Relaxed point defects in CdSnAsP (I212121)

Each is one defect in a periodic cell, named by the atoms that it adds and removes. Nearby atoms may have rearranged, and its site needn't be the most stable one. Unless it was free, the lattice is the bulk crystal's, which may come from another functional.

One interstitial H atom (As12Cd12HP12Sn12, charge +1), loosely relaxed in HSE06:
49
Lattice="-2.9833 -9.0593 -5.8901 2.9833 -9.0593 5.8901 -11.9332 0 0" pbc="T T T"
Cd -2.978 -7.61 -4.518
Cd -8.908 -7.497 -4.51
Sn -11.938 -10.563 -4.433
Sn -5.972 -10.555 -4.415
As -4.452 -6.024 -2.981
As -4.479 -12.072 -2.94
As -10.429 -12.042 -2.939
As -13.415 -9.055 -2.935
As -7.46 -9.034 -2.936
As -10.437 -6.022 -2.947
Sn -12.044 -13.442 -1.495
Sn -11.932 -7.526 -1.454
Sn -5.951 -7.518 -1.471
Sn -5.961 -13.58 -1.44
Cd -8.958 -10.52 -1.355
Cd -3.032 -10.529 -1.37
Cd -2.987 -4.555 -1.36
Cd -8.957 -4.508 -1.373
H -9.682 -15.223 -0.853
P -4.455 -14.976 0.005
P -7.455 -12.132 -0.022
P -1.532 -12.074 0.031
P -10.433 -8.923 0.007
P -4.483 -8.928 0.007
P -7.445 -6.09 -0.023
P -1.477 -6.111 0.002
P -4.441 -2.957 0.027
P -10.441 -2.915 0
P -1.515 -0.074 0.005
P -10.593 -14.782 0.124
P -7.353 -0.143 0.068
Cd -5.944 -10.567 1.343
Cd 0.017 -10.512 1.373
Sn -8.946 -7.475 1.436
Sn -2.961 -7.53 1.446
Cd -5.985 -4.517 1.37
Cd -0.001 -4.508 1.367
Sn -8.897 -13.466 1.531
Sn -2.984 -13.549 1.465
As -7.542 -9.105 2.885
As -4.475 -6.022 2.941
As -4.476 -12.051 2.961
As 1.453 -12.042 2.977
As -1.487 -9.038 2.96
As 1.473 -6.014 2.954
Cd -5.634 -7.998 4.188
Sn -2.918 -10.609 4.448
Sn -8.978 -10.562 4.472
Cd -0.011 -7.531 4.532

One interstitial H atom (As12Cd12HP12Sn12, atomic moments summing to 0.6 μB), loosely relaxed in HSE06:
49
Lattice="-2.9833 -9.0593 -5.8901 2.9833 -9.0593 5.8901 -11.9332 0 0" pbc="T T T"
Cd -8.955 -7.561 -4.544
Cd -2.978 -7.541 -4.528
Sn -11.963 -10.562 -4.429
Sn -5.855 -10.555 -4.355
As -7.442 -9.055 -2.961
As -10.437 -6.046 -2.964
As -4.501 -6.042 -2.971
As -10.48 -12.063 -2.923
As -4.381 -12.067 -2.862
As -1.506 -9.049 -2.931
Sn -5.949 -13.59 -1.462
Sn -11.904 -7.565 -1.459
Sn -5.97 -7.54 -1.452
Cd -2.876 -4.591 -1.525
Sn -11.952 -13.597 -1.443
Cd -8.917 -10.585 -1.391
Cd -8.968 -4.524 -1.391
Cd -2.932 -10.552 -1.29
P -10.44 -15.007 -0.001
P -4.473 -15.024 -0.009
P -7.444 -12.176 -0.018
P -1.468 -12.177 0.044
P -10.409 -8.99 -0.022
P -4.475 -8.951 0.003
P -7.486 -6.129 -0.015
P -1.46 -6.143 -0.025
P -10.448 -2.936 -0.001
P -7.467 -0.116 0.017
P -1.48 -0.079 -0.007
P -4.149 -3.278 0.31
H -3.375 -4.156 1.125
Cd -5.989 -10.544 1.337
Sn -8.937 -13.586 1.434
Sn -3.014 -13.581 1.447
Cd -0.005 -10.518 1.365
Sn -2.984 -7.524 1.446
Cd -0.013 -4.528 1.364
Sn -8.963 -7.548 1.453
Cd -6.074 -4.599 1.464
As -4.518 -12.073 2.913
As -10.412 -12.038 2.894
As -1.522 -9.057 2.941
As -7.457 -9.05 2.941
As 1.474 -6.043 2.944
As -4.482 -6.075 2.994
Sn -8.938 -10.563 4.437
Sn -2.998 -10.616 4.437
Cd -0.016 -7.569 4.509
Cd -5.971 -7.583 4.555

One interstitial H atom (As12Cd12HP12Sn12, charge -1), loosely relaxed in HSE06:
49
Lattice="-2.9833 -9.0593 -5.8901 2.9833 -9.0593 5.8901 -11.9332 0 0" pbc="T T T"
Cd -9.024 -7.582 -4.589
Sn -11.965 -10.519 -4.466
Cd -3.008 -7.543 -4.545
Sn -5.845 -10.586 -4.357
As -10.497 -12.054 -2.964
As -7.45 -9.051 -3.006
As -10.438 -6.02 -2.978
As -4.522 -6.029 -2.995
As -1.519 -9.036 -2.937
As -4.354 -12.048 -2.818
Sn -11.972 -13.567 -1.459
Sn -5.952 -13.595 -1.461
Sn -11.906 -7.549 -1.475
Sn -5.985 -7.533 -1.477
Cd -2.887 -4.594 -1.539
Cd -8.942 -4.457 -1.454
Cd -8.914 -10.588 -1.435
Cd -2.926 -10.513 -1.252
P -10.406 -8.99 -0.058
P -7.496 -0.126 -0.06
P -10.474 -14.987 -0.013
P -4.484 -15.028 -0.004
P -7.458 -12.171 -0.036
P -4.503 -8.924 0.007
P -7.509 -6.113 -0.048
P -1.457 -6.131 -0.044
P -10.46 -2.922 -0.014
P -1.511 -0.082 -0.03
P -1.474 -12.167 0.057
P -3.974 -3.508 0.495
Cd -5.981 -10.569 1.347
Sn -8.96 -13.575 1.418
Cd -0.033 -10.461 1.368
Sn -8.977 -7.539 1.425
Sn -2.978 -7.514 1.444
Cd -0.023 -4.509 1.364
H -3.139 -4.269 1.36
Sn -3.061 -13.547 1.46
Cd -6.069 -4.631 1.466
As -10.443 -12.024 2.871
As -4.457 -11.97 2.941
As -1.592 -9.069 2.938
As -7.479 -9.049 2.916
As 1.466 -6.038 2.934
As -4.49 -6.099 3.017
Sn -8.959 -10.561 4.422
Cd -0.063 -7.58 4.458
Sn -2.793 -10.734 4.634
Cd -6.02 -7.589 4.565
